Relaxed surfaces of ZrVGe (I4/mmm)

Miller indices refer to the conventional cell with roughly a = 3.7 Å, c = 14.5 Å. A slab's termination, or an adsorbate's site, needn't be the most stable one. Unless it was free, the lattice is the bulk crystal's, which may come from another functional.

A (001) slab (4 Ge, 4 V and 4 Zr atoms), relaxed in RPBE:
12
Lattice="3.7737 0 0 0 3.7737 0 0 0 27.4927" pbc="T T F"
Zr 1.887 1.887 7.763
Ge 0 0 8.226
V 1.887 0 10.096
V 0 1.887 10.096
Ge 0 0 11.959
Zr 1.887 1.887 12.641
Zr 0 0 14.851
Ge 1.887 1.887 15.534
V 1.887 0 17.397
V 0 1.887 17.397
Ge 1.887 1.887 19.266
Zr 0 0 19.73

A (001) slab with H added as an adsorbate (8 Ge, 1 H, 8 V and 8 Zr atoms), relaxed in RPBE with the first 16 atoms held:
25
Lattice="3.7737 3.7737 0 -3.7737 3.7737 0 0 0 27.4927" pbc="T T F"
Zr -1.887 1.887 6.513
Zr 1.887 1.887 6.513
Ge 0 0 6.976
Ge 0 3.774 6.976
V 0 1.887 8.846
V -1.887 3.774 8.846
V 1.887 3.774 8.846
V 0 5.661 8.846
Ge 0 0 10.709
Ge 0 3.774 10.709
Zr -1.887 1.887 11.391
Zr 1.887 1.887 11.391
Zr 0 0 13.601
Zr 0 3.774 13.601
Ge -1.887 1.887 14.284
Ge 1.887 1.887 14.284
V 0 1.887 16.102
V -1.887 3.774 16.146
V 1.887 3.774 16.146
V 0 5.661 16.199
Ge -1.739 1.887 17.993
Ge 1.739 1.887 17.993
Zr 0 3.96 18.652
Zr 0 7.361 18.652
H 0 5.661 19.861

A (001) slab with H added as an adsorbate (8 Ge, 1 H, 8 V and 8 Zr atoms), relaxed in RPBE with the first 16 atoms held:
25
Lattice="3.7737 3.7737 0 -3.7737 3.7737 0 0 0 27.4927" pbc="T T F"
Zr -1.887 1.887 6.513
Zr 1.887 1.887 6.513
Ge 0 0 6.976
Ge 0 3.774 6.976
V 0 1.887 8.846
V -1.887 3.774 8.846
V 1.887 3.774 8.846
V 0 5.661 8.846
Ge 0 0 10.709
Ge 0 3.774 10.709
Zr -1.887 1.887 11.391
Zr 1.887 1.887 11.391
Zr 0 0 13.601
Zr 0 3.774 13.601
Ge -1.887 1.887 14.284
Ge 1.887 1.887 14.284
V 0 1.894 16.15
V -1.88 3.774 16.15
V 1.88 3.774 16.15
V 0 5.654 16.15
Ge -1.887 1.887 18.017
Ge 1.887 1.887 18.017
Zr 0 3.774 18.568
Zr 0 0 18.759
H 0 0 20.671
